Relaxed structures from a DFT study of the gas-phase ligand exchange VOCl3 + Zn(C2H5)2 → VO(C2H5)Cl2 + Zn(C2H5)Cl

They can include metastable forms and fragments. Learned potentials proposed many of the starting structures.

A free molecule (2 C, 2 Cl, 5 H, 1 O and 1 V atoms, singlet), relaxed in ωB97X-D3(BJ):
11
pbc="F F F"
V 0.051 0.364 1.473
C -0.606 0.099 -0.38
H -1.453 -0.597 -0.246
H -0.998 1.096 -0.647
C 0.454 -0.407 -1.346
H 0.021 -0.549 -2.351
H 1.286 0.308 -1.433
H 0.867 -1.374 -1.021
Cl -1.532 1.344 2.543
Cl 0.651 -1.578 2.163
O 1.259 1.293 1.244

The products' complex (4 C, 3 Cl, 10 H, 1 O, 1 V and 1 Zn atoms, singlet), relaxed in ωB97X-D3(BJ):
20
pbc="F F F"
V 1.023 -0.678 0.173
Cl 0.509 -0.229 2.218
Cl 1.595 -2.688 -0.278
Cl -0.06 2.996 0.391
O -0.084 -0.162 -0.783
Zn -1.476 1.414 0.679
C 2.55 0.457 -0.33
H 2.218 1.42 0.101
H 3.372 0.033 0.273
C 2.834 0.529 -1.819
H 3.043 -0.465 -2.243
H 1.983 0.968 -2.358
H 3.718 1.163 -2.003
C -3.017 0.266 1.002
H -3.86 0.66 0.408
H -3.311 0.394 2.058
C -2.801 -1.221 0.689
H -3.706 -1.817 0.9
H -2.542 -1.385 -0.369
H -1.987 -1.653 1.293
